Relaxed structures from a DFT study of interstitial N in ZrO2 (P21/c)

They can include metastable forms, forms that only their symmetry keeps from distorting, and reference structures, such as a clean host or a free molecule. Many lattices were held, and may come from another functional. Learned potentials proposed many of the starting structures, and made any amorphous part.

A supercell with the defect (1 N, 48 O and 24 Zr atoms, charge +3), relaxed in r2SCAN:
73
Lattice="-6.0151 5.2249 5.2704 -6.0151 -5.2249 5.2704 3.43 0 10.5114" pbc="T T T"
O -3.468 0.883 3.443
Zr -1.787 -0.225 3.744
Zr -4.711 -2.824 4.17
Zr -4.67 2.368 4.179
O -2.984 -1.749 4.463
O -1.112 1.273 5.151
O -5.778 -1.288 5.408
O -0.691 -1.318 5.368
O -5.767 3.941 5.363
O -3.94 1.746 6.095
O -3.939 -3.539 6.165
Zr -2.255 -2.364 6.375
Zr -2.209 2.789 6.376
Zr -5.134 0.222 6.797
Zr 0.056 0.2 6.776
O -3.413 -0.851 7.093
O -6.49 -3.885 7.829
O -6.745 1.334 7.789
O -1.542 1.335 7.793
O -6.254 -1.298 8.025
O -1.075 -1.333 7.997
O -6.166 3.875 8.021
O 0.791 0.804 8.702
O -9.561 0.873 8.71
O -4.355 0.965 8.713
Zr -7.87 -0.218 8.99
Zr -2.632 -0.202 8.991
Zr 2.542 -0.227 8.961
O -4.368 -4.531 9.14
Zr -5.72 2.309 9.392
Zr -5.647 -2.642 9.512
O -3.801 -1.819 9.64
O -8.984 -1.733 9.772
O -4.002 3.964 9.784
N -4.651 5.041 10
O -7.145 1.248 10.404
O -1.983 1.281 10.426
O -1.484 -1.265 10.62
O -6.657 -1.238 10.639
O -4.749 1.811 11.243
O 0.388 1.701 11.33
O -4.863 -3.347 11.448
Zr -3.051 -2.409 11.627
Zr -2.983 2.764 11.727
Zr -11.162 0.136 11.965
Zr -0.809 0.184 12.049
Zr -5.846 0.26 11.996
O 0.941 -0.869 12.338
O -4.148 -0.786 12.272
O -4.233 4.297 12.358
O -9.373 -0.877 12.496
O -2.417 -3.897 13.011
O -7.496 1.351 13.007
O -2.38 1.331 13.067
O -6.907 -1.385 13.217
O -1.909 -1.358 13.279
O -1.886 3.859 13.256
O -5.236 0.857 13.953
Zr -8.232 -0.193 14.12
Zr -3.491 -0.234 14.277
Zr -6.344 -2.909 14.694
Zr -6.374 2.456 14.686
O -4.652 -1.77 14.967
O -4.645 3.466 14.97
O -7.959 1.252 15.639
O -2.832 -3.98 15.665
O -2.826 1.252 15.676
O -7.567 -1.318 15.834
O -5.665 1.746 16.602
Zr -3.907 -2.41 16.899
Zr -3.943 2.81 16.876
Zr -6.845 0.217 17.302
O -5.147 -0.908 17.593

A supercell with the defect (1 N, 48 O and 24 Zr atoms, charge +3), relaxed in HSE06:
73
Lattice="-6.0151 5.2249 5.2704 -6.0151 -5.2249 5.2704 3.43 0 10.5114" pbc="T T T"
O -3.452 0.905 3.421
Zr -1.792 -0.229 3.743
Zr -4.705 -2.825 4.171
Zr -4.664 2.367 4.183
O -2.997 -1.727 4.484
O -1.109 1.277 5.147
O -5.79 -1.29 5.416
O -0.7 -1.32 5.372
O -5.779 3.939 5.367
O -3.926 -3.556 6.142
O -3.927 1.728 6.078
Zr -2.255 -2.359 6.372
Zr -2.214 2.792 6.378
Zr -5.127 0.221 6.8
Zr 0.055 0.205 6.774
O -3.423 -0.871 7.115
O -6.468 -3.883 7.821
O -6.733 1.332 7.783
O -1.535 1.334 7.79
O -6.268 -1.298 8.033
O -1.085 -1.332 8.003
O -6.177 3.877 8.025
O 0.802 0.823 8.677
O -9.546 0.894 8.687
O -4.35 0.974 8.694
Zr -7.876 -0.222 8.987
Zr -2.634 -0.203 8.991
Zr 2.535 -0.228 8.952
O -4.355 -4.529 9.154
Zr -5.721 2.302 9.388
Zr -5.651 -2.638 9.523
O -3.816 -1.793 9.667
O -9.001 -1.709 9.798
O -4.01 3.984 9.785
N -4.647 5.045 9.985
O -7.132 1.245 10.396
O -1.968 1.28 10.425
O -1.494 -1.268 10.629
O -6.666 -1.244 10.645
O -4.735 1.798 11.221
O 0.407 1.675 11.307
O -4.856 -3.359 11.432
Zr -3.056 -2.403 11.629
Zr -2.982 2.763 11.732
Zr -11.161 0.138 11.953
Zr -5.839 0.265 11.997
Zr -0.803 0.185 12.052
O -4.162 -0.804 12.298
O 0.926 -0.894 12.363
O -4.242 4.283 12.365
O -9.376 -0.881 12.51
O -2.404 -3.898 13
O -7.487 1.346 13.001
O -2.367 1.331 13.061
O -6.913 -1.384 13.222
O -1.921 -1.356 13.289
O -1.9 3.859 13.26
O -5.219 0.884 13.929
Zr -8.224 -0.192 14.114
Zr -3.494 -0.233 14.278
Zr -6.338 -2.914 14.697
Zr -6.368 2.459 14.689
O -4.666 -1.748 14.99
O -4.66 3.491 14.992
O -7.939 1.254 15.629
O -2.818 -3.981 15.653
O -2.812 1.254 15.67
O -7.582 -1.319 15.837
O -5.647 1.723 16.579
Zr -3.91 -2.407 16.898
Zr -3.946 2.812 16.874
Zr -6.84 0.22 17.302
O -5.163 -0.932 17.617

A supercell with the defect (1 N, 48 O and 24 Zr atoms, charge +3), relaxed in PBEsol:
73
Lattice="-6.0151 5.2249 5.2704 -6.0151 -5.2249 5.2704 3.43 0 10.5114" pbc="T T T"
O -3.458 0.89 3.434
Zr -1.783 -0.233 3.742
Zr -4.713 -2.833 4.169
Zr -4.668 2.358 4.181
O -2.99 -1.741 4.47
O -1.109 1.272 5.149
O -5.781 -1.289 5.409
O -0.69 -1.319 5.362
O -5.772 3.94 5.36
O -3.931 -3.548 6.149
O -3.933 1.739 6.09
Zr -2.256 -2.358 6.372
Zr -2.207 2.796 6.378
Zr -5.138 0.228 6.798
Zr 0.061 0.206 6.771
O -3.423 -0.862 7.101
O -6.482 -3.882 7.826
O -6.744 1.333 7.786
O -1.539 1.333 7.791
O -6.259 -1.298 8.027
O -1.078 -1.335 7.994
O -6.169 3.873 8.017
O 0.801 0.812 8.69
O -9.552 0.88 8.699
O -4.351 0.966 8.705
Zr -7.869 -0.226 8.991
Zr -2.628 -0.208 8.988
Zr 2.545 -0.237 8.957
O -4.376 -4.525 9.154
Zr -5.719 2.304 9.389
Zr -5.65 -2.642 9.52
O -3.806 -1.808 9.653
O -8.99 -1.728 9.782
O -4 3.966 9.796
N -4.656 5.044 10.022
O -7.14 1.246 10.404
O -1.975 1.279 10.425
O -1.486 -1.264 10.62
O -6.662 -1.238 10.644
O -4.739 1.803 11.233
O 0.398 1.692 11.32
O -4.859 -3.344 11.446
Zr -3.047 -2.4 11.629
Zr -2.976 2.767 11.726
Zr -11.169 0.142 11.961
Zr -0.808 0.192 12.049
Zr -5.846 0.271 11.999
O 0.934 -0.878 12.346
O -4.157 -0.795 12.287
O -4.237 4.285 12.365
O -9.381 -0.877 12.5
O -2.412 -3.898 13.009
O -7.495 1.35 13.007
O -2.374 1.329 13.066
O -6.913 -1.387 13.219
O -1.911 -1.359 13.28
O -1.886 3.856 13.257
O -5.227 0.867 13.945
Zr -8.239 -0.196 14.119
Zr -3.488 -0.241 14.277
Zr -6.346 -2.917 14.693
Zr -6.377 2.448 14.687
O -4.661 -1.761 14.977
O -4.654 3.474 14.978
O -7.956 1.253 15.638
O -2.83 -3.982 15.66
O -2.822 1.251 15.674
O -7.571 -1.317 15.837
O -5.658 1.738 16.593
Zr -3.907 -2.401 16.899
Zr -3.942 2.817 16.874
Zr -6.847 0.223 17.301
O -5.155 -0.917 17.603

A supercell with the defect (1 N, 48 O and 24 Zr atoms, charge +3), relaxed in RPBE:
73
Lattice="-6.0151 5.2249 5.2704 -6.0151 -5.2249 5.2704 3.43 0 10.5114" pbc="T T T"
O -3.491 0.85 3.472
Zr -1.785 -0.226 3.739
Zr -4.716 -2.826 4.167
Zr -4.675 2.364 4.179
O -2.968 -1.778 4.429
O -1.122 1.269 5.154
O -5.766 -1.285 5.403
O -0.688 -1.314 5.364
O -5.754 3.946 5.353
O -3.96 1.775 6.122
O -3.954 -3.517 6.183
Zr -2.258 -2.361 6.372
Zr -2.207 2.789 6.374
Zr -5.139 0.226 6.798
Zr 0.054 0.201 6.777
O -3.402 -0.828 7.068
O -6.5 -3.886 7.836
O -6.761 1.335 7.794
O -1.554 1.335 7.797
O -6.243 -1.302 8.019
O -1.067 -1.336 7.992
O -6.156 3.868 8.012
O -9.584 0.84 8.739
O 0.77 0.77 8.737
O -4.364 0.952 8.738
Zr -7.87 -0.22 8.988
Zr -2.63 -0.205 8.992
Zr 2.547 -0.231 8.964
O -4.355 -4.52 9.142
Zr -5.727 2.308 9.395
Zr -5.648 -2.642 9.513
O -3.79 -1.841 9.617
O -8.962 -1.769 9.738
O -3.987 3.951 9.768
N -4.645 5.037 10.003
O -7.16 1.247 10.409
O -1.998 1.281 10.428
O -1.475 -1.26 10.613
O -6.651 -1.229 10.636
O -4.764 1.832 11.269
O 0.364 1.736 11.364
O -4.878 -3.327 11.477
Zr -3.049 -2.41 11.627
Zr -2.978 2.77 11.726
Zr -11.162 0.141 11.964
Zr -0.816 0.188 12.049
Zr -5.844 0.263 11.996
O -4.132 -0.766 12.249
O 0.962 -0.83 12.303
O -4.223 4.312 12.35
O -9.361 -0.858 12.472
O -2.431 -3.896 13.016
O -7.502 1.361 13.005
O -2.396 1.334 13.074
O -6.897 -1.397 13.209
O -1.87 3.856 13.249
O -1.899 -1.362 13.27
O -5.265 0.817 13.989
Zr -8.22 -0.193 14.113
Zr -3.492 -0.239 14.279
Zr -6.345 -2.912 14.695
Zr -6.376 2.456 14.687
O -4.63 -1.804 14.94
O -4.622 3.427 14.94
O -7.968 1.251 15.643
O -2.848 -3.981 15.671
O -2.841 1.247 15.683
O -7.55 -1.316 15.832
O -5.688 1.784 16.638
Zr -3.904 -2.41 16.901
Zr -3.941 2.815 16.878
Zr -6.846 0.218 17.298
O -5.126 -0.876 17.559
